Relaxed surfaces of ZnGaTiN3 (Cc)

Miller indices refer to the conventional cell with roughly a = 9.7 Å, b = 5.6 Å, c = 5.2 Å, beta = 90.1°. A slab's termination, or an adsorbate's site, needn't be the most stable one. Unless it was free, the lattice is the bulk crystal's, which may come from another functional.

A (010) slab (8 Ga, 24 N, 8 Ti and 8 Zn atoms), relaxed in r2SCAN:
48
Lattice="5.2114 0 0 0.0122 9.6724 0 0 0 24.1646" pbc="T T F"
N 1.959 1.683 7.404
Ti 0.032 8.045 7.393
N 2.028 4.816 7.527
N 1.803 7.994 7.461
Ga 0.179 1.573 7.747
Zn 0.143 4.843 7.746
N 4.622 9.62 8.217
Ti 2.582 3.215 8.264
Ga 2.583 6.448 8.306
Zn 2.605 9.662 8.254
N 4.551 3.152 8.386
N 4.547 6.542 8.353
N 1.924 3.155 10.177
Ga 0.016 6.451 10.22
N 1.958 6.527 10.18
Zn 0.02 9.66 10.229
Ti 5.211 3.227 10.265
N 2.046 9.645 10.276
Ga 2.603 1.587 11.136
Zn 2.612 4.849 11.139
N 4.653 4.827 11.063
Ti 2.583 8.065 11.124
N 4.558 1.676 11.186
N 4.533 7.997 11.188
Ga 5.208 1.587 13.029
N 1.952 1.676 12.978
Zn 0.006 4.849 13.026
N 1.928 7.997 12.977
Ti 5.188 8.065 13.041
N 2.047 4.827 13.101
Ti 2.606 3.227 13.9
Ga 2.622 6.451 13.944
N 4.651 9.645 13.888
Zn 2.626 9.66 13.936
N 4.53 3.155 13.987
N 4.564 6.527 13.984
N 1.946 3.152 15.779
N 1.941 6.542 15.812
Ti 5.188 3.215 15.901
Ga 5.188 6.448 15.859
N 2.016 9.62 15.948
Zn 5.21 9.662 15.911
Ga 2.784 1.573 16.417
Zn 2.748 4.843 16.419
N 4.634 4.816 16.638
N 4.408 7.994 16.703
N 4.564 1.683 16.761
Ti 2.637 8.045 16.772

A (010) slab (12 Ga, 36 N, 12 Ti and 12 Zn atoms), relaxed in r2SCAN with the first 24 atoms held:
72
Lattice="5.2114 0 0 0.0122 9.6724 0 0 0 29.7832" pbc="T T F"
Ga 0.01 1.59 13.011
N 1.957 1.685 12.977
Zn 0.017 4.846 13.008
N 1.937 7.987 12.969
Ti 5.2 8.058 13.03
N 2.053 4.812 13.096
Ti 2.588 3.221 13.943
N 4.665 9.648 13.878
Zn 2.617 0.01 13.966
N 4.536 3.151 14.005
Ga 2.622 6.426 13.963
N 4.569 6.522 13.997
Zn 0.011 0.01 15.818
N 1.931 3.151 15.778
Ti 5.194 3.221 15.84
Ga 0.016 6.426 15.82
N 1.963 6.522 15.786
N 2.059 9.648 15.905
N 4.659 4.812 16.687
Ga 2.615 1.59 16.773
N 4.563 1.685 16.806
Zn 2.623 4.846 16.775
N 4.543 7.987 16.815
Ti 2.594 8.058 16.753
N 1.963 1.682 7.401
Ti 0.037 8.046 7.393
N 2.034 4.816 7.521
N 1.808 7.995 7.462
Ga 0.183 1.572 7.744
Zn 0.147 4.843 7.738
N 4.626 9.62 8.218
Ti 2.586 3.215 8.26
Ga 2.587 6.447 8.304
Zn 2.608 9.662 8.258
N 4.555 3.152 8.381
N 4.552 6.541 8.351
N 1.926 3.156 10.17
Ga 0.024 6.449 10.215
N 1.964 6.525 10.177
Zn 0.027 9.66 10.226
Ti 0.004 3.228 10.258
N 2.051 9.647 10.278
Ga 2.604 1.592 11.14
Zn 2.614 4.845 11.143
N 4.656 4.827 11.062
Ti 2.586 8.063 11.125
N 4.56 1.679 11.182
N 4.543 7.994 11.188
Ga 5.209 1.592 18.643
N 1.955 1.679 18.601
Zn 0.008 4.845 18.64
N 1.937 7.994 18.595
N 2.051 4.827 18.721
Ti 5.192 8.063 18.658
Ti 2.61 3.228 19.525
N 4.657 9.647 19.505
N 4.532 3.156 19.613
Ga 2.63 6.449 19.568
N 4.57 6.525 19.606
Zn 2.632 9.66 19.557
N 1.95 3.152 21.402
N 1.946 6.541 21.432
Ti 5.192 3.215 21.524
Ga 5.193 6.447 21.479
Zn 5.214 9.662 21.525
N 2.021 9.62 21.565
Ga 2.789 1.572 22.039
Zn 2.753 4.843 22.045
N 4.64 4.816 22.262
N 4.413 7.995 22.321
N 4.569 1.682 22.382
Ti 2.643 8.046 22.39
